Relaxed crystal structures

Ca(SCN)2 (C2/c), relaxed in r2SCAN:
{"group": "C2/c", "cell": {"a": 9.754, "b": 6.404, "c": 7.761, "beta": 90.29}, "sites": [["Ca", "4e", 0, 0.0883, 0.25], ["C", "8f", 0.1162, 0.3599, 0.8979], ["N", "8f", 0.0566, 0.2128, 0.95], ["S", "8f", 0.2006, 0.4426, 0.3233]]}

Ca2(O2)Cl2 (C2/m), relaxed in r2SCAN:
{"group": "C2/m", "cell": {"a": 6.224, "b": 4.374, "c": 8.847, "beta": 93.27}, "sites": [["Ca", "4i", 0.2045, 0, 0.8374], ["O", "4g", 0, 0.3294, 0], ["Cl", "4i", 0.1908, 0, 0.3234]]}

Sr2Ca2P2O (I4/mmm), relaxed in r2SCAN:
{"group": "I4/mmm", "cell": {"a": 4.758, "c": 15.243}, "sites": [["Ca", "4e", 0, 0, 0.1769], ["Sr", "4c", 0, 0.5, 0], ["P", "4e", 0, 0, 0.3606], ["O", "2a", 0, 0, 0]]}
